Relaxed structures from a DFT study of the reaction O-MoCl4* + H2O → O-MoCl3(OH)* + HCl (co-reactant's ligand exchange; following O-H* + MoCl5 → O-MoCl4* + HCl; the grafted Mo is bonded to two O of the surface) on hydroxylated monoclinic HfO2(-111), with 2.3 terminal OH and 2.3 bridging OH per nm²

They can include metastable forms and reference structures, such as a clean host or a free molecule. Learned potentials proposed many of the starting structures, and made any amorphous part.

A slab (Cl4H13Hf36MoO79, net moment 1 μB), relaxed in r2SCAN+rVV10 with the first 45 atoms held:
133
Lattice="11.8704 0 0 -4.9449 11.0328 0 0 0 27.5" pbc="T T F"
H 5.751 0.775 6.004
H 0.148 4.439 6
H 6.411 8.122 6.001
O 6.536 0.742 6.556
O 0.933 4.409 6.553
O 7.196 8.091 6.554
H 7.313 2.317 6.789
H 1.708 5.995 6.787
H -3.897 9.674 6.787
O 7.827 3.063 7.194
O 2.221 6.74 7.193
O -3.384 10.418 7.194
O 10.59 0.437 7.717
O 4.985 4.115 7.717
O -0.62 7.793 7.717
O 4.18 0.523 7.891
O -1.425 4.201 7.891
O 4.84 7.878 7.891
O 1.743 1.992 8.309
Hf 9.5 2.307 8.263
O 8.008 5.67 8.308
Hf 3.895 5.984 8.263
O 2.403 9.348 8.307
Hf -1.71 9.662 8.263
Hf 6.26 0.164 8.485
O 8.253 0.694 8.528
Hf 3.756 2.563 8.468
Hf 0.655 3.841 8.484
O 2.648 4.372 8.528
Hf -1.849 6.241 8.467
Hf 6.92 7.519 8.484
O -2.957 8.05 8.527
Hf 4.416 9.918 8.467
Hf 0.508 0.409 8.787
Hf 6.774 4.087 8.787
Hf 1.168 7.764 8.787
O 5.817 2.115 9.188
O 0.213 5.793 9.187
O 6.478 9.47 9.187
O -0.555 2.245 9.378
O 5.71 5.923 9.378
O 0.105 9.6 9.378
O 8.502 3.201 9.728
O 2.897 6.879 9.728
O -2.708 10.556 9.728
O 3.707 2.779 10.423
O -1.891 6.468 10.442
O 4.376 10.156 10.421
O 6.61 0.163 10.783
O 1.016 3.846 10.799
O 7.299 7.519 10.81
O 6.474 3.992 10.95
O 0.203 0.293 10.956
O 0.848 7.653 10.951
Hf 5.506 1.981 11.27
Hf -0.11 5.658 11.301
Hf 6.153 9.333 11.277
O -1.393 4.087 11.53
O 4.874 7.767 11.491
O 4.217 0.407 11.561
Hf -0.268 2.296 11.582
Hf 5.986 5.983 11.59
Hf 0.379 9.649 11.587
O 9.646 1.68 11.744
O 4.027 5.359 11.708
Hf 2.911 7.197 11.723
O -1.583 9.018 11.734
Hf 8.519 3.512 11.758
Hf -2.682 10.853 11.752
Hf 8.357 0.127 11.962
Hf 2.758 3.799 11.973
Hf -2.832 7.444 12.011
O 1.788 1.787 12.317
O 2.41 9.184 12.289
O 8.026 5.488 12.37
O 7.238 1.969 12.503
O 1.642 5.651 12.538
O -3.982 9.307 12.556
O 4.521 2.912 12.815
O 5.138 10.219 12.834
O -1.091 6.535 12.907
O -0.2 2.742 13.586
O 6.015 6.402 13.61
O 0.367 9.976 13.636
O 3.298 7.271 13.808
O 8.875 3.558 13.925
O -2.308 10.863 13.955
O 8.018 0.016 14.05
O 2.404 3.683 14.051
O -3.128 7.417 14.126
Hf 1.509 1.718 14.44
Hf 2.173 9.06 14.415
Hf 7.711 5.404 14.488
O 0.198 0.137 14.559
Hf 4.516 3.212 14.744
Hf 2.082 5.704 14.709
O 0.894 7.478 14.667
Hf -3.679 9.364 14.679
Hf 7.676 1.982 14.763
O 6.516 3.795 14.765
Hf 5.144 10.591 14.769
Hf -1.056 6.858 14.887
O 5.694 1.415 14.985
O 0.135 5.117 15.138
O 4.116 5.148 15.146
O 6.324 8.778 15.086
Hf -1.245 3.508 15.167
Hf 4.886 7.158 15.202
Hf -0.55 10.941 15.213
O 9.709 1.522 15.277
O 3.279 1.719 15.5
O -2.349 5.372 15.523
O 3.924 9.084 15.527
O -1.724 8.902 15.707
O 1.175 9.904 16.025
O 0.477 2.553 16.064
O 6.585 6.223 16.139
O 2.957 6.738 16.405
O 7.741 2.204 16.811
H 7.122 6.682 16.804
H 0.457 2.178 16.948
H 2.484 7.44 16.864
H 1.435 10.05 16.937
Cl -3.869 10.34 17.243
H 6.956 2.468 17.298
H 9.052 2.826 17.253
O 9.959 3.32 17.297
Cl -0.286 7.166 17.623
O -3.341 7.481 17.573
H 9.778 4.189 17.675
Mo -2.144 8.648 17.703
Cl -0.776 10.919 17.797
Cl -2.018 8.891 19.985

A slab (Cl4H13Hf36MoO79, net moment 1 μB), relaxed in r2SCAN+rVV10 with the first 45 atoms held:
133
Lattice="11.8704 0 0 -4.9449 11.0328 0 0 0 27.5" pbc="T T F"
H 5.751 0.775 6.004
H 0.148 4.439 6
H 6.411 8.122 6.001
O 6.536 0.742 6.556
O 0.933 4.409 6.553
O 7.196 8.091 6.554
H 7.313 2.317 6.789
H 1.708 5.995 6.787
H -3.897 9.674 6.787
O 7.827 3.063 7.194
O 2.221 6.74 7.193
O -3.384 10.418 7.194
O 10.59 0.437 7.717
O 4.985 4.115 7.717
O -0.62 7.793 7.717
O 4.18 0.523 7.891
O -1.425 4.201 7.891
O 4.84 7.878 7.891
O 1.743 1.992 8.309
Hf 9.5 2.307 8.263
O 8.008 5.67 8.308
Hf 3.895 5.984 8.263
O 2.403 9.348 8.307
Hf -1.71 9.662 8.263
Hf 6.26 0.164 8.485
O 8.253 0.694 8.528
Hf 3.756 2.563 8.468
Hf 0.655 3.841 8.484
O 2.648 4.372 8.528
Hf -1.849 6.241 8.467
Hf 6.92 7.519 8.484
O -2.957 8.05 8.527
Hf 4.416 9.918 8.467
Hf 0.508 0.409 8.787
Hf 6.774 4.087 8.787
Hf 1.168 7.764 8.787
O 5.817 2.115 9.188
O 0.213 5.793 9.187
O 6.478 9.47 9.187
O -0.555 2.245 9.378
O 5.71 5.923 9.378
O 0.105 9.6 9.378
O 8.502 3.201 9.728
O 2.897 6.879 9.728
O -2.708 10.556 9.728
O 3.708 2.782 10.42
O -1.89 6.47 10.444
O 4.376 10.156 10.42
O 6.611 0.164 10.783
O 1.014 3.846 10.801
O 7.301 7.52 10.81
O 0.202 0.292 10.956
O 6.474 3.991 10.952
O 0.849 7.655 10.95
Hf 5.507 1.98 11.268
Hf -0.111 5.661 11.302
Hf 6.155 9.333 11.277
O -1.392 4.087 11.532
O 4.875 7.767 11.483
O 4.216 0.406 11.552
Hf -0.272 2.296 11.587
Hf 5.988 5.985 11.59
Hf 0.379 9.651 11.589
O 9.644 1.679 11.74
O 4.03 5.358 11.715
Hf 2.913 7.201 11.722
O -1.58 9.018 11.739
Hf 8.519 3.512 11.759
Hf -2.681 10.851 11.75
Hf 8.356 0.126 11.963
Hf 2.758 3.8 11.968
Hf -2.831 7.444 12.015
O 1.785 1.787 12.313
O 2.409 9.185 12.289
O 8.029 5.49 12.366
O 7.238 1.968 12.506
O 1.644 5.654 12.534
O -3.979 9.307 12.557
O 4.505 2.893 12.811
O 5.136 10.216 12.834
O -1.089 6.533 12.913
O -0.213 2.722 13.6
O 6.021 6.42 13.606
O 0.375 9.999 13.637
O 3.305 7.279 13.806
O 8.889 3.553 13.917
O 2.4 3.686 14.047
O -2.302 10.867 13.956
O 8.018 0.019 14.052
O -3.127 7.416 14.13
Hf 1.508 1.713 14.428
Hf 2.174 9.066 14.417
Hf 7.716 5.406 14.481
O 0.197 0.138 14.552
Hf 4.514 3.217 14.733
O 6.501 3.807 14.683
Hf 2.087 5.712 14.697
O 0.894 7.481 14.653
Hf -3.675 9.366 14.684
Hf 7.68 2.001 14.753
Hf 5.144 10.591 14.769
Hf -1.054 6.858 14.898
O 5.702 1.432 15.022
O 4.117 5.15 15.142
O 6.328 8.778 15.093
Hf -1.242 3.521 15.188
O 0.153 5.115 15.163
Hf 4.894 7.162 15.198
Hf -0.547 10.95 15.222
O 9.697 1.511 15.293
O 3.27 1.731 15.505
O -2.34 5.357 15.505
O 3.926 9.085 15.529
O -1.718 8.903 15.699
O 1.177 9.909 16.025
O 0.482 2.51 16.089
O 6.584 6.204 16.134
O 2.955 6.736 16.402
O 7.778 2.502 16.762
H 0.974 2.844 16.843
H 7.127 6.644 16.808
H 2.478 7.434 16.865
H 1.378 9.98 16.96
H 7.032 2.951 17.168
Cl -3.858 10.334 17.235
H 9.083 3.005 17.25
O 10.073 3.316 17.326
Cl -0.265 7.194 17.617
O -3.333 7.464 17.552
H 10.538 2.551 17.684
Mo -2.147 8.638 17.698
Cl -0.773 10.918 17.798
Cl -2.041 8.884 19.98

A slab (Cl4H13Hf36MoO79, net moment 1 μB), relaxed in r2SCAN+rVV10 with the first 45 atoms held:
133
Lattice="11.8704 0 0 -4.9449 11.0328 0 0 0 27.5" pbc="T T F"
H 5.751 0.775 6.004
H 0.148 4.439 6
H 6.411 8.122 6.001
O 6.536 0.742 6.556
O 0.933 4.409 6.553
O 7.196 8.091 6.554
H 7.313 2.317 6.789
H 1.708 5.995 6.787
H -3.897 9.674 6.787
O 7.827 3.063 7.194
O 2.221 6.74 7.193
O -3.384 10.418 7.194
O 10.59 0.437 7.717
O 4.985 4.115 7.717
O -0.62 7.793 7.717
O 4.18 0.523 7.891
O -1.425 4.201 7.891
O 4.84 7.878 7.891
O 1.743 1.992 8.309
Hf 9.5 2.307 8.263
O 8.008 5.67 8.308
Hf 3.895 5.984 8.263
O 2.403 9.348 8.307
Hf -1.71 9.662 8.263
Hf 6.26 0.164 8.485
O 8.253 0.694 8.528
Hf 3.756 2.563 8.468
Hf 0.655 3.841 8.484
O 2.648 4.372 8.528
Hf -1.849 6.241 8.467
Hf 6.92 7.519 8.484
O -2.957 8.05 8.527
Hf 4.416 9.918 8.467
Hf 0.508 0.409 8.787
Hf 6.774 4.087 8.787
Hf 1.168 7.764 8.787
O 5.817 2.116 9.188
O 0.213 5.793 9.187
O 6.478 9.47 9.187
O -0.556 2.245 9.378
O 5.71 5.923 9.378
O 0.104 9.6 9.378
O 8.502 3.201 9.728
O 2.897 6.879 9.728
O -2.708 10.556 9.728
O 3.706 2.779 10.423
O -1.891 6.467 10.442
O 4.376 10.156 10.42
O 6.61 0.163 10.782
O 1.016 3.846 10.798
O 7.299 7.519 10.809
O 6.475 3.992 10.949
O 0.203 0.293 10.955
O 0.848 7.653 10.951
Hf 5.506 1.981 11.27
Hf -0.11 5.658 11.301
Hf 6.153 9.332 11.277
O -1.393 4.087 11.53
O 4.875 7.767 11.491
O 4.217 0.407 11.562
Hf -0.269 2.296 11.582
Hf 5.986 5.983 11.59
Hf 0.378 9.649 11.588
O 9.646 1.68 11.744
O 4.027 5.358 11.707
Hf 2.911 7.197 11.723
O -1.583 9.018 11.733
Hf 8.519 3.512 11.758
Hf -2.682 10.853 11.752
Hf 8.357 0.127 11.961
Hf 2.758 3.799 11.973
Hf -2.832 7.444 12.011
O 1.787 1.787 12.317
O 2.41 9.184 12.288
O 8.026 5.487 12.37
O 7.237 1.969 12.502
O 1.642 5.65 12.537
O -3.982 9.307 12.555
O 4.521 2.913 12.815
O 5.138 10.219 12.834
O -1.091 6.536 12.907
O -0.2 2.742 13.585
O 6.015 6.401 13.61
O 0.367 9.975 13.635
O 3.298 7.271 13.808
O 8.875 3.557 13.925
O 8.018 0.015 14.049
O -2.308 10.863 13.955
O 2.404 3.683 14.051
O -3.129 7.417 14.124
Hf 1.508 1.718 14.44
Hf 2.173 9.06 14.416
Hf 7.71 5.403 14.488
O 0.198 0.137 14.557
Hf 4.515 3.212 14.744
Hf 2.082 5.704 14.709
O 0.894 7.478 14.667
Hf -3.679 9.364 14.679
Hf 7.675 1.981 14.763
O 6.516 3.795 14.767
Hf 5.144 10.591 14.769
Hf -1.056 6.858 14.887
O 5.693 1.415 14.983
O 0.135 5.117 15.137
O 4.116 5.147 15.146
O 6.323 8.778 15.085
Hf -1.245 3.508 15.167
Hf 4.886 7.158 15.202
Hf -0.55 10.94 15.214
O 9.709 1.522 15.277
O 3.279 1.719 15.499
O -2.349 5.372 15.522
O 3.924 9.084 15.527
O -1.724 8.901 15.706
O 1.175 9.904 16.024
O 0.476 2.553 16.064
O 6.585 6.223 16.138
O 2.958 6.738 16.405
O 7.739 2.198 16.811
H 7.122 6.68 16.805
H 0.456 2.177 16.948
H 2.484 7.438 16.866
H 1.436 10.052 16.936
Cl -3.872 10.338 17.242
H 6.954 2.457 17.3
H 9.05 2.823 17.253
O 9.956 3.319 17.296
Cl -0.285 7.166 17.624
O -3.341 7.478 17.574
H 9.773 4.189 17.673
Mo -2.145 8.646 17.704
Cl -0.776 10.92 17.795
Cl -2.017 8.891 19.986

A slab (Cl3H12Hf36MoO79, net moment 1 μB), relaxed in r2SCAN+rVV10 with the first 45 atoms held:
131
Lattice="11.8704 0 0 -4.9449 11.0328 0 0 0 27.5" pbc="T T F"
H 5.751 0.775 6.004
H 0.148 4.439 6
H 6.411 8.122 6.001
O 6.536 0.742 6.556
O 0.933 4.409 6.553
O 7.196 8.091 6.554
H 7.313 2.317 6.789
H 1.708 5.995 6.787
H -3.897 9.674 6.787
O 7.827 3.063 7.194
O 2.221 6.74 7.193
O -3.384 10.418 7.194
O 10.59 0.437 7.717
O 4.985 4.115 7.717
O -0.62 7.793 7.717
O 4.18 0.523 7.891
O -1.425 4.201 7.891
O 4.84 7.878 7.891
O 1.743 1.992 8.309
Hf 9.5 2.307 8.263
O 8.008 5.67 8.308
Hf 3.895 5.984 8.263
O 2.403 9.348 8.307
Hf -1.71 9.662 8.263
Hf 6.26 0.164 8.485
O 8.253 0.694 8.528
Hf 3.756 2.563 8.468
Hf 0.655 3.841 8.484
O 2.648 4.372 8.528
Hf -1.849 6.241 8.467
Hf 6.92 7.519 8.484
O -2.957 8.05 8.527
Hf 4.416 9.918 8.467
Hf 0.508 0.409 8.787
Hf 6.774 4.087 8.787
Hf 1.168 7.764 8.787
O 5.817 2.115 9.188
O 0.213 5.793 9.187
O 6.478 9.47 9.187
O -0.555 2.245 9.378
O 5.71 5.923 9.378
O 0.105 9.6 9.378
O 8.502 3.201 9.728
O 2.897 6.879 9.728
O -2.708 10.556 9.728
O 3.701 2.777 10.432
O -1.89 6.477 10.438
O 4.37 10.139 10.427
O 6.616 0.168 10.787
O 1.021 3.837 10.814
O 7.298 7.526 10.804
O 0.853 7.657 10.949
O 0.209 0.296 10.953
O 6.466 3.983 10.952
Hf 5.499 1.98 11.273
Hf -0.11 5.658 11.3
Hf 6.164 9.329 11.275
O -1.39 4.086 11.518
O 4.874 7.771 11.515
O 4.21 0.41 11.556
Hf -0.284 2.294 11.588
Hf 5.979 5.985 11.582
Hf 0.386 9.654 11.578
O 9.628 1.674 11.698
Hf 8.515 3.511 11.736
O 4.019 5.353 11.714
Hf 2.906 7.195 11.736
O -1.576 9.027 11.745
Hf -2.69 10.851 11.763
Hf 8.36 0.118 11.978
Hf 2.751 3.796 11.998
Hf -2.828 7.455 12.009
O 8.025 5.5 12.338
O 2.407 9.175 12.312
O 1.757 1.778 12.367
O 7.231 1.957 12.536
O 1.633 5.656 12.552
O -3.985 9.312 12.572
O 4.519 2.896 12.834
O 5.2 10.273 12.834
O -1.083 6.546 12.884
O -0.264 2.67 13.615
O 6 6.374 13.598
O 0.401 10.051 13.614
O 8.889 3.526 13.807
O 3.274 7.27 13.83
O -2.351 10.858 13.962
O 2.378 3.688 14.074
O -3.115 7.395 14.134
O 3.073 11.03 14.058
Hf 7.716 5.393 14.437
Hf 1.464 1.724 14.485
Hf 2.152 9.08 14.459
Hf 7.721 2.012 14.736
Hf 2.058 5.695 14.747
Hf 4.539 3.219 14.759
O 6.534 3.802 14.753
O 0.891 7.481 14.767
Hf -3.618 9.313 14.757
Hf 5.175 10.519 14.776
Hf -1.055 6.816 14.879
O 0.277 0.081 14.985
O 6.321 8.724 15.019
O 5.764 1.465 15.138
O 0.116 5.079 15.144
O 9.742 1.428 15.198
Hf -1.37 3.447 15.193
O 4.126 5.141 15.155
Hf 4.877 7.136 15.191
Hf -0.543 10.954 15.183
O 3.284 1.736 15.442
O -2.366 5.31 15.428
O 3.926 9.067 15.547
O -1.486 8.933 15.579
O 6.646 6.241 16.143
O 1.168 10.006 16.059
O 0.37 2.58 16.161
O 8.609 3.031 16.442
O 2.966 6.705 16.435
H 7.195 6.856 16.646
H 0.254 1.932 16.863
H 8.165 3.776 16.861
H 2.493 7.372 16.947
O -3.556 8.844 16.906
H 1.154 9.652 16.968
O -1.349 6.888 17.175
Mo -1.664 8.501 17.626
H 7.625 8.972 17.567
Cl -1.395 11.005 17.67
Cl 0.528 8.575 18.62
Cl -2.657 8.539 19.702

A slab (Cl3H12Hf36MoO79, net moment 1 μB), relaxed in r2SCAN+rVV10 with the first 45 atoms held:
131
Lattice="11.8704 0 0 -4.9449 11.0328 0 0 0 27.5" pbc="T T F"
H 5.751 0.775 6.004
H 0.148 4.439 6
H 6.411 8.122 6.001
O 6.536 0.742 6.556
O 0.933 4.409 6.553
O 7.196 8.091 6.554
H 7.313 2.317 6.789
H 1.708 5.995 6.787
H -3.897 9.674 6.787
O 7.827 3.063 7.194
O 2.221 6.74 7.193
O -3.384 10.418 7.194
O 10.59 0.437 7.717
O 4.985 4.115 7.717
O -0.62 7.793 7.717
O 4.18 0.523 7.891
O -1.425 4.201 7.891
O 4.84 7.878 7.891
O 1.743 1.992 8.309
Hf 9.5 2.307 8.263
O 8.008 5.67 8.308
Hf 3.895 5.984 8.263
O 2.403 9.348 8.307
Hf -1.71 9.662 8.263
Hf 6.26 0.164 8.485
O 8.253 0.694 8.528
Hf 3.756 2.563 8.468
Hf 0.655 3.841 8.484
O 2.648 4.372 8.528
Hf -1.849 6.241 8.467
Hf 6.92 7.519 8.484
O -2.957 8.05 8.527
Hf 4.416 9.918 8.467
Hf 0.508 0.409 8.787
Hf 6.774 4.087 8.787
Hf 1.168 7.764 8.787
O 5.817 2.115 9.188
O 0.213 5.793 9.187
O 6.478 9.47 9.187
O -0.555 2.245 9.378
O 5.71 5.923 9.378
O 0.105 9.6 9.378
O 8.502 3.201 9.728
O 2.897 6.879 9.728
O -2.708 10.556 9.728
O 3.71 2.785 10.432
O -1.886 6.484 10.439
O 4.375 10.153 10.419
O 6.613 0.177 10.792
O 1.024 3.841 10.807
O 7.302 7.526 10.806
O 0.206 0.298 10.959
O 6.469 3.987 10.953
O 0.848 7.654 10.952
Hf 5.503 1.986 11.277
Hf -0.111 5.661 11.304
Hf 6.161 9.328 11.268
O 4.212 0.412 11.543
O -1.395 4.087 11.486
O 4.873 7.763 11.483
Hf -0.279 2.303 11.593
Hf 5.985 5.989 11.585
Hf 0.379 9.656 11.586
O 9.638 1.678 11.734
Hf 8.52 3.527 11.738
O 4.03 5.348 11.721
Hf 2.911 7.191 11.728
O -1.574 9.03 11.758
Hf -2.686 10.865 11.762
Hf 8.358 0.123 11.966
Hf 2.756 3.793 11.99
Hf -2.821 7.449 12.015
O 1.763 1.798 12.348
O 8.021 5.508 12.347
O 2.405 9.178 12.287
O 7.24 1.975 12.541
O 1.643 5.642 12.542
O -3.976 9.311 12.556
O 5.131 10.197 12.818
O 4.516 2.876 12.851
O -1.099 6.514 12.901
O -0.238 2.775 13.606
O 6.016 6.406 13.607
O 0.394 10.052 13.636
O 8.908 3.583 13.823
O 3.308 7.266 13.81
O -2.306 10.894 13.953
O 8.01 0.008 14.053
O 2.397 3.685 14.076
O -3.121 7.421 14.136
Hf 2.178 9.062 14.413
O 0.199 0.139 14.545
Hf 1.477 1.746 14.465
Hf 7.731 5.423 14.465
O 0.895 7.477 14.614
Hf 7.721 2.036 14.721
O 6.531 3.81 14.714
Hf 2.06 5.698 14.718
Hf -3.666 9.382 14.683
Hf 5.152 10.542 14.745
Hf 4.538 3.22 14.777
Hf -1.04 6.845 14.909
O 6.336 8.759 15.076
O 5.78 1.458 15.186
O 9.736 1.451 15.179
Hf -1.357 3.47 15.193
O 0.133 5.103 15.198
O 4.117 5.143 15.174
Hf 4.891 7.142 15.198
Hf -0.534 10.96 15.219
O 3.288 1.722 15.497
O -2.345 5.367 15.518
O 3.921 9.062 15.536
O -1.682 8.961 15.639
O 1.158 9.863 16.038
O 0.357 2.526 16.142
O 6.604 6.207 16.135
O 8.595 3.046 16.437
O 2.916 6.733 16.412
H 7.141 6.713 16.768
H 2.454 7.466 16.833
H 0.302 1.9 16.873
H 8.149 3.785 16.866
H 1.401 9.994 16.956
O -0.596 7.273 17.112
Cl -3.839 10.355 17.228
O -3.358 7.569 17.523
Mo -2.013 8.574 17.597
H -0.304 6.66 17.797
Cl -0.803 10.862 17.825
Cl -1.406 8.365 19.818

A slab (Cl3H12Hf36MoO79, net moment 1 μB), relaxed in r2SCAN+rVV10 with the first 45 atoms held:
131
Lattice="11.8704 0 0 -4.9449 11.0328 0 0 0 27.5" pbc="T T F"
H 5.751 0.775 6.004
H 0.148 4.439 6
H 6.411 8.122 6.001
O 6.536 0.742 6.556
O 0.933 4.409 6.553
O 7.196 8.091 6.554
H 7.313 2.317 6.789
H 1.708 5.995 6.787
H -3.897 9.674 6.787
O 7.827 3.063 7.194
O 2.221 6.74 7.193
O -3.384 10.418 7.194
O 10.59 0.437 7.717
O 4.985 4.115 7.717
O -0.62 7.793 7.717
O 4.18 0.523 7.891
O -1.425 4.201 7.891
O 4.84 7.878 7.891
O 1.743 1.992 8.309
Hf 9.5 2.307 8.263
O 8.008 5.67 8.308
Hf 3.895 5.984 8.263
O 2.403 9.348 8.307
Hf -1.71 9.662 8.263
Hf 6.26 0.164 8.485
O 8.253 0.694 8.528
Hf 3.756 2.563 8.468
Hf 0.655 3.841 8.484
O 2.648 4.372 8.528
Hf -1.849 6.241 8.467
Hf 6.92 7.519 8.484
O -2.957 8.05 8.527
Hf 4.416 9.918 8.467
Hf 0.508 0.409 8.787
Hf 6.774 4.087 8.787
Hf 1.168 7.764 8.787
O 5.817 2.116 9.188
O 0.213 5.793 9.187
O 6.478 9.47 9.187
O -0.556 2.245 9.378
O 5.71 5.923 9.378
O 0.104 9.6 9.378
O 8.502 3.201 9.728
O 2.897 6.879 9.728
O -2.708 10.556 9.728
O 3.709 2.783 10.433
O -1.884 6.478 10.436
O 4.373 10.154 10.418
O 6.614 0.177 10.794
O 1.025 3.841 10.806
O 7.297 7.527 10.8
O 0.206 0.3 10.958
O 6.466 3.984 10.952
O 0.849 7.653 10.954
Hf 5.505 1.987 11.277
Hf -0.103 5.656 11.299
Hf 6.156 9.331 11.265
O 4.214 0.412 11.546
O -1.392 4.088 11.491
O 4.873 7.762 11.482
Hf -0.279 2.301 11.599
Hf 5.982 5.986 11.585
Hf 0.381 9.655 11.595
O 9.638 1.677 11.736
Hf 8.52 3.525 11.739
O 4.03 5.347 11.723
Hf 2.911 7.192 11.731
O -1.576 9.031 11.758
Hf -2.682 10.87 11.759
Hf 8.356 0.121 11.971
Hf 2.756 3.791 11.993
Hf -2.83 7.451 11.994
O 8.017 5.504 12.335
O 2.409 9.177 12.292
O 1.766 1.798 12.351
O 7.241 1.978 12.545
O 1.642 5.642 12.545
O -3.974 9.315 12.544
O 5.127 10.192 12.818
O 4.515 2.872 12.851
O -1.097 6.526 12.894
O -0.236 2.77 13.609
O 6.015 6.409 13.607
O 0.401 10.037 13.636
O 8.91 3.591 13.825
O 3.301 7.265 13.815
O -2.299 10.9 13.967
O 8.011 0.011 14.056
O 2.4 3.682 14.08
O -3.145 7.408 14.096
Hf 2.174 9.065 14.426
O 0.199 0.137 14.506
Hf 1.478 1.744 14.473
Hf 7.73 5.428 14.461
O 0.896 7.476 14.648
Hf 7.724 2.04 14.726
O 6.532 3.815 14.718
Hf 2.062 5.697 14.725
Hf -3.661 9.369 14.654
Hf 5.156 10.548 14.744
Hf 4.538 3.222 14.776
Hf -1.05 6.847 14.87
O 6.35 8.768 15.094
O 5.776 1.468 15.188
O 9.737 1.455 15.181
Hf -1.354 3.483 15.195
O 0.125 5.098 15.16
O 4.127 5.144 15.166
Hf 4.893 7.145 15.204
Hf -0.536 10.967 15.233
O 3.288 1.737 15.536
O -2.345 5.39 15.52
O 3.933 9.06 15.529
O -1.698 8.869 15.609
O 1.176 9.908 16.045
O 0.355 2.533 16.14
O 6.627 6.228 16.14
O 8.605 3.059 16.436
O 2.947 6.723 16.413
H 7.165 6.739 16.768
H 0.294 1.928 16.888
H 8.168 3.802 16.867
H 2.475 7.419 16.883
H 1.244 9.793 16.994
Cl -3.852 10.467 17.185
O -0.964 10.617 17.298
Cl -0.249 7.235 17.615
O -3.312 7.672 17.594
Mo -2.044 8.782 17.624
H 3.712 0.317 17.862
Cl -1.784 9.301 19.86

A slab (Cl3H12Hf36MoO79, net moment 1 μB), relaxed in r2SCAN+rVV10 with the first 45 atoms held:
131
Lattice="11.8704 0 0 -4.9449 11.0328 0 0 0 27.5" pbc="T T F"
H 5.751 0.775 6.004
H 0.148 4.439 6
H 6.411 8.122 6.001
O 6.536 0.742 6.556
O 0.933 4.409 6.553
O 7.196 8.091 6.554
H 7.313 2.317 6.789
H 1.708 5.995 6.787
H -3.897 9.674 6.787
O 7.827 3.063 7.194
O 2.221 6.74 7.193
O -3.384 10.418 7.194
O 10.59 0.437 7.717
O 4.985 4.115 7.717
O -0.62 7.793 7.717
O 4.18 0.523 7.891
O -1.425 4.201 7.891
O 4.84 7.878 7.891
O 1.743 1.992 8.309
Hf 9.5 2.307 8.263
O 8.008 5.67 8.308
Hf 3.895 5.984 8.263
O 2.403 9.348 8.307
Hf -1.71 9.662 8.263
Hf 6.26 0.164 8.485
O 8.253 0.694 8.528
Hf 3.756 2.563 8.468
Hf 0.655 3.841 8.484
O 2.648 4.372 8.528
Hf -1.849 6.241 8.467
Hf 6.92 7.519 8.484
O -2.957 8.05 8.527
Hf 4.416 9.918 8.467
Hf 0.508 0.409 8.787
Hf 6.774 4.087 8.787
Hf 1.168 7.764 8.787
O 5.817 2.115 9.188
O 0.213 5.793 9.187
O 6.478 9.47 9.187
O -0.555 2.245 9.378
O 5.71 5.923 9.378
O 0.105 9.6 9.378
O 8.502 3.201 9.728
O 2.897 6.879 9.728
O -2.708 10.556 9.728
O 3.709 2.783 10.431
O -1.885 6.482 10.439
O 4.374 10.152 10.42
O 6.614 0.176 10.793
O 1.023 3.842 10.807
O 7.3 7.528 10.802
O 0.205 0.297 10.959
O 6.468 3.986 10.953
O 0.848 7.654 10.952
Hf 5.504 1.985 11.277
Hf -0.108 5.659 11.302
Hf 6.159 9.33 11.268
O 4.213 0.411 11.544
O -1.393 4.09 11.492
O 4.873 7.764 11.484
Hf -0.281 2.302 11.594
Hf 5.983 5.988 11.584
Hf 0.38 9.655 11.588
O 9.637 1.677 11.73
Hf 8.519 3.525 11.739
O 4.03 5.349 11.72
Hf 2.91 7.192 11.729
O -1.576 9.029 11.753
Hf -2.684 10.864 11.762
Hf 8.358 0.122 11.97
Hf 2.756 3.793 11.99
Hf -2.827 7.451 12.006
O 1.763 1.795 12.348
O 8.02 5.507 12.343
O 2.405 9.177 12.29
O 7.241 1.974 12.541
O 1.641 5.645 12.541
O -3.978 9.31 12.558
O 4.513 2.876 12.846
O 5.139 10.201 12.823
O -1.096 6.529 12.903
O -0.245 2.758 13.606
O 6.018 6.412 13.603
O 0.392 10.042 13.638
O 8.908 3.584 13.823
O 3.298 7.264 13.812
O -2.304 10.884 13.951
O 8.01 0.005 14.053
O 2.392 3.683 14.073
O -3.121 7.419 14.122
Hf 2.178 9.061 14.421
Hf 1.475 1.744 14.463
Hf 7.725 5.419 14.463
O 0.209 0.13 14.574
O 0.889 7.479 14.644
Hf 7.72 2.033 14.722
O 6.529 3.806 14.705
Hf 2.056 5.696 14.72
Hf -3.653 9.369 14.681
Hf 4.535 3.213 14.773
Hf 5.158 10.54 14.751
Hf -1.052 6.854 14.889
O 6.349 8.758 15.102
O 9.735 1.449 15.182
O 5.776 1.455 15.171
Hf -1.359 3.478 15.193
O 0.116 5.102 15.15
O 4.12 5.139 15.154
Hf 4.89 7.137 15.2
Hf -0.537 10.95 15.225
O 3.282 1.717 15.493
O -2.348 5.381 15.515
O 3.928 9.058 15.532
O -1.699 8.951 15.68
O 1.165 9.877 16.036
O 0.363 2.543 16.134
O 6.592 6.189 16.131
O 8.599 3.054 16.433
O 2.935 6.717 16.408
H 7.147 6.695 16.751
H 0.328 1.96 16.9
H 8.158 3.793 16.867
H 2.457 7.412 16.874
H 1.343 9.909 16.977
Cl -3.876 10.394 17.288
O -3.363 7.53 17.458
Cl -0.305 7.169 17.623
Mo -2.148 8.674 17.694
Cl -0.766 10.936 17.822
O -1.984 8.879 19.573
H -2.142 9.747 19.963
